Relaxed structures: P6/mmm YSi2(10-10) on Fddd Ag2SO4(111)

5 cells of YSi2(10-10) on 2 of Ag2SO4(111), with [1-213] along [1-10]; the film is strained by +2.8% and −4.6% in the plane and +1.6% along its normal. The learned potential PET-MAD placed the film on the substrate, for up to three pairs of terminations. DFT then relaxed up to 6 Å on each side of the interface, with the rest of the substrate held and the rest of the film rigid, and the same atoms of each slab alone.

The interface (32 Ag, 64 O, 16 S, 40 Si and 20 Y atoms), relaxed in r2SCAN+rVV10:
172
Lattice="5.841 0 0 2.8542 13.5786 0 0 0 46.08" pbc="T T F"
O 5.578 0.967 7.069
Ag 1.627 2.108 7.119
O 7.005 7.757 7.069
Ag 3.054 8.898 7.119
O 3.857 2.684 7.327
O 5.284 9.473 7.327
S 4.5 1.468 7.932
S 5.927 8.258 7.932
O 1.039 4.238 7.999
Ag 4.526 4.85 7.966
O 2.466 11.027 7.999
Ag 5.953 11.639 7.966
O 3.435 0.432 8.076
O 4.862 7.221 8.076
O 2.634 5.598 9.236
O 4.061 12.387 9.236
O 5.037 1.824 9.285
S 1.538 4.608 9.339
O 6.464 8.613 9.285
S 2.965 11.397 9.339
Ag 1.681 1.051 9.746
Ag 3.108 7.841 9.746
O 2.076 3.402 10.053
O 6.255 5.173 10.137
O 3.503 10.192 10.053
O 7.682 11.962 10.137
Ag 4.43 3.867 10.739
Ag 5.856 10.656 10.739
Ag 4.33 0.468 11.174
Ag 5.757 7.258 11.174
O 1.024 1.08 12.025
O 2.451 7.869 12.025
O 3.959 5.957 12.188
O 5.386 12.746 12.188
Ag 1.468 3.375 12.468
Ag 2.895 10.164 12.468
O 3.944 2.416 12.557
O 5.371 9.205 12.557
O 1.616 5.732 12.754
S 2.788 6.642 12.788
O 3.043 12.521 12.754
S 4.215 13.431 12.788
S 4.281 2.783 13.954
O 5.453 3.694 13.988
S 5.708 9.573 13.954
O 6.88 10.483 13.988
O 1.698 0.22 14.186
O 3.125 7.01 14.186
Ag 5.601 6.051 14.275
Ag 7.029 12.84 14.275
O 3.11 3.468 14.555
O 4.537 10.258 14.555
O 4.618 1.556 14.717
O 6.045 8.345 14.717
Ag 1.254 2.192 15.441
Ag 2.681 8.981 15.441
Ag 2.961 5.378 15.966
Ag 4.388 12.167 15.966
O 5.438 6.014 16.689
O 6.865 12.803 16.689
O 1.105 4.101 16.852
O 2.532 10.891 16.852
Ag 4.455 1.519 17.132
Ag 5.882 8.309 17.132
O 1.09 0.56 17.221
O 2.517 7.349 17.221
O 4.603 3.876 17.418
O 6.03 10.665 17.418
S 5.775 4.786 17.452
S 7.202 11.576 17.452
S 1.427 0.928 18.618
S 2.854 7.717 18.618
O 2.599 1.838 18.652
O 4.026 8.627 18.652
O 6.112 5.154 18.85
O 7.539 11.943 18.85
Ag 2.747 4.195 18.939
Ag 4.174 10.984 18.939
O 6.096 1.613 19.219
O 7.524 8.402 19.219
O 3.192 6.506 19.41
O 4.615 13.283 19.402
Ag 4.268 0.431 20.034
Ag 5.706 7.229 20.166
Ag 6.754 10.262 20.556
Ag 5.244 3.692 20.714
O 1.761 4.073 21.075
O 3.49 11.091 21.205
O 3.438 2.323 21.353
Ag 0.972 0.027 21.601
Ag 2.381 6.568 21.673
O 6.579 12.374 21.663
O 4.704 6.072 21.944
O 5.015 9.302 21.873
S 2.38 3.109 22.042
S 3.744 9.972 22.129
O 2.612 9.068 22.237
O 1.312 2.221 22.573
S 6.709 12.83 23.047
O 3.034 3.869 23.125
S 5.473 6.029 23.217
O 6.585 6.994 23.186
O 5.071 0.063 23.257
O 5.954 4.664 23.464
O 3.903 10.721 23.506
O 5.507 13.511 23.506
O 6.88 11.531 23.886
O 4.548 6.44 24.345
Ag 6.142 2.524 24.829
Ag 2.213 4.986 24.859
Ag 3.657 13.243 25.146
Si 3.689 10.663 25.184
Si 7.355 11.55 25.579
Si 3.919 3.147 25.879
Ag 5.62 9.231 25.913
Si 2.288 1.319 26.342
Si 1.552 6.88 26.251
Y 4.492 6.357 26.544
Y 5.09 0.999 27.469
Y 5.206 11.996 27.54
Y 1.753 3.917 27.624
Y 2.275 9.265 27.58
Si 4.72 3.841 28.088
Si 5.053 9.079 28.376
Si 1.993 6.535 28.542
Si 8.091 11.913 28.549
Si 2.061 1.195 28.692
Si 3.596 5.224 29.65
Si 6.205 2.593 29.707
Si 3.773 10.561 29.724
Si 6.542 13.312 29.73
Si 6.47 7.887 29.775
Y 3.516 2.496 30.931
Y 3.587 7.861 30.933
Y 6.56 10.611 30.931
Y 3.557 13.334 30.924
Y 6.512 5.192 31.007
Si 0.685 2.459 32.064
Si 3.593 5.175 32.064
Si 6.5 7.89 32.064
Si 3.566 10.606 32.064
Si 6.473 13.322 32.064
Si 2.151 1.1 33.278
Si 5.058 3.816 33.278
Si 2.124 6.532 33.278
Si 5.032 9.247 33.278
Si 7.939 11.963 33.278
Y 5.07 1.1 34.388
Y 2.137 3.816 34.388
Y 5.044 6.532 34.388
Y 2.11 9.247 34.388
Y 5.017 11.963 34.388
Si 2.154 1.101 35.602
Si 5.061 3.816 35.602
Si 2.127 6.532 35.602
Si 5.035 9.248 35.602
Si 7.942 11.963 35.602
Si 0.697 2.468 36.829
Si 3.604 5.184 36.829
Si 6.511 7.9 36.829
Si 3.577 10.615 36.829
Si 6.484 13.331 36.829
Y 3.607 2.468 38.011
Y 6.514 5.184 38.011
Y 3.58 7.899 38.011
Y 6.487 10.615 38.011
Y 3.554 13.331 38.011
Si 0.679 2.468 39.113
Si 3.587 5.183 39.113
Si 6.494 7.899 39.113
Si 3.56 10.615 39.113
Si 6.468 13.33 39.113

The slab of Fddd Ag2SO4(111) alone (32 Ag, 64 O and 16 S atoms), relaxed in r2SCAN+rVV10:
112
Lattice="5.841 0 0 2.8542 13.5786 0 0 0 30.72" pbc="T T F"
O 5.578 0.967 6.728
O 7.005 7.757 6.728
Ag 1.627 2.108 6.778
Ag 3.054 8.898 6.778
O 3.857 2.684 6.987
O 5.284 9.473 6.987
S 4.5 1.468 7.592
Ag 4.526 4.85 7.626
S 5.927 8.258 7.592
Ag 5.953 11.639 7.626
O 3.435 0.432 7.735
O 1.039 4.238 7.659
O 4.862 7.221 7.735
O 2.466 11.027 7.659
O 5.037 1.824 8.945
O 2.634 5.598 8.896
O 6.464 8.613 8.945
O 4.061 12.387 8.896
S 1.538 4.608 8.998
S 2.965 11.397 8.998
Ag 1.681 1.051 9.405
Ag 3.108 7.841 9.405
O 2.076 3.402 9.713
O 3.503 10.192 9.713
O 6.255 5.173 9.797
O 7.682 11.962 9.797
Ag 4.43 3.867 10.399
Ag 5.856 10.656 10.399
Ag 4.33 0.468 10.833
Ag 5.757 7.258 10.833
O 1.024 1.08 11.685
O 2.451 7.869 11.685
O 3.959 5.957 11.847
O 5.386 12.746 11.847
Ag 1.468 3.375 12.127
Ag 2.895 10.164 12.127
O 3.944 2.416 12.216
O 5.371 9.205 12.216
O 1.616 5.732 12.414
S 2.788 6.642 12.448
O 3.043 12.521 12.414
S 4.215 13.431 12.448
S 4.281 2.783 13.614
O 5.453 3.694 13.648
S 5.708 9.573 13.614
O 6.88 10.483 13.648
O 1.698 0.22 13.845
O 3.125 7.01 13.845
Ag 5.601 6.051 13.934
Ag 7.029 12.84 13.934
O 3.11 3.468 14.214
O 4.537 10.258 14.214
O 4.618 1.556 14.377
O 6.045 8.345 14.377
Ag 1.254 2.192 15.1
Ag 2.681 8.981 15.1
Ag 2.961 5.378 15.625
Ag 4.388 12.167 15.625
O 5.438 6.014 16.349
O 6.865 12.803 16.349
O 1.105 4.101 16.511
O 2.532 10.891 16.511
Ag 4.455 1.519 16.791
Ag 5.882 8.309 16.791
O 1.09 0.56 16.88
O 2.517 7.349 16.88
O 4.603 3.876 17.078
S 5.775 4.786 17.112
O 6.03 10.665 17.078
S 7.202 11.576 17.112
S 1.427 0.928 18.278
O 2.599 1.838 18.312
S 2.854 7.717 18.278
O 4.026 8.627 18.312
O 6.112 5.154 18.509
O 7.539 11.943 18.509
Ag 2.747 4.195 18.598
Ag 4.174 10.984 18.598
O 6.096 1.613 18.878
O 7.524 8.402 18.878
O 3.202 6.486 19.047
O 4.629 13.275 19.047
Ag 4.28 0.316 19.854
Ag 5.707 7.106 19.854
Ag 5.616 3.7 20.314
Ag 7.043 10.49 20.314
O 3.796 2.392 20.931
O 5.223 9.182 20.931
O 2.134 4.173 21.004
O 3.56 10.962 21.003
Ag 2.551 6.506 21.338
Ag 3.979 13.295 21.338
S 2.665 2.962 21.719
S 4.092 9.752 21.719
O 1.565 1.974 21.812
O 5.003 5.734 21.751
O 2.992 8.764 21.813
O 6.43 12.524 21.751
O 5.187 0.342 22.944
O 6.614 7.132 22.944
Ag 5.505 2.711 23.094
O 3.155 3.331 23.064
S 5.554 6.092 23.097
Ag 6.932 9.5 23.094
O 4.582 10.12 23.064
S 6.981 12.881 23.097
O 6.203 4.878 23.698
O 7.63 11.668 23.698
Ag 2.588 5.459 23.969
O 4.483 6.597 23.974
Ag 4.015 12.249 23.969
O 5.91 13.386 23.973

The strained slab of P6/mmm YSi2(10-10) alone (40 Si and 20 Y atoms), relaxed in r2SCAN+rVV10:
60
Lattice="5.841 0 0 2.8542 13.5786 0 0 0 25.92" pbc="T T F"
Si 1.995 1.196 6.579
Si 4.902 3.912 6.579
Si 1.968 6.628 6.579
Si 4.875 9.343 6.579
Si 7.782 12.059 6.578
Y 4.916 1.197 7.711
Y 1.982 3.912 7.712
Y 4.889 6.628 7.712
Y 7.796 9.344 7.711
Y 4.863 12.059 7.711
Si 1.997 1.198 8.852
Si 4.904 3.913 8.853
Si 1.97 6.629 8.853
Si 4.877 9.345 8.852
Si 7.785 12.061 8.852
Si 6.368 2.552 10.047
Si 3.434 5.268 10.047
Si 6.341 7.984 10.047
Si 3.407 10.699 10.047
Si 6.315 13.415 10.047
Y 3.447 2.553 11.255
Y 6.354 5.269 11.255
Y 3.42 7.985 11.255
Y 6.327 10.7 11.255
Y 3.394 13.416 11.255
Si 6.367 2.553 12.353
Si 3.434 5.269 12.353
Si 6.341 7.985 12.353
Si 3.407 10.701 12.353
Si 6.314 13.416 12.353
Si 1.992 1.195 13.567
Si 4.899 3.91 13.567
Si 1.965 6.626 13.567
Si 4.873 9.342 13.567
Si 7.78 12.058 13.567
Y 4.911 1.195 14.677
Y 1.978 3.91 14.677
Y 4.885 6.626 14.677
Y 7.792 9.342 14.677
Y 4.858 12.058 14.677
Si 1.995 1.195 15.891
Si 4.902 3.911 15.891
Si 1.968 6.627 15.891
Si 4.875 9.342 15.891
Si 7.783 12.058 15.891
Si 6.379 2.563 17.118
Si 3.445 5.279 17.118
Si 6.352 7.994 17.118
Si 3.418 10.71 17.118
Si 6.325 13.426 17.118
Y 3.447 2.562 18.3
Y 6.355 5.278 18.3
Y 3.421 7.994 18.3
Y 6.328 10.71 18.3
Y 3.394 13.425 18.3
Si 6.361 2.562 19.403
Si 3.428 5.278 19.403
Si 6.335 7.994 19.403
Si 3.401 10.709 19.403
Si 6.308 13.425 19.403
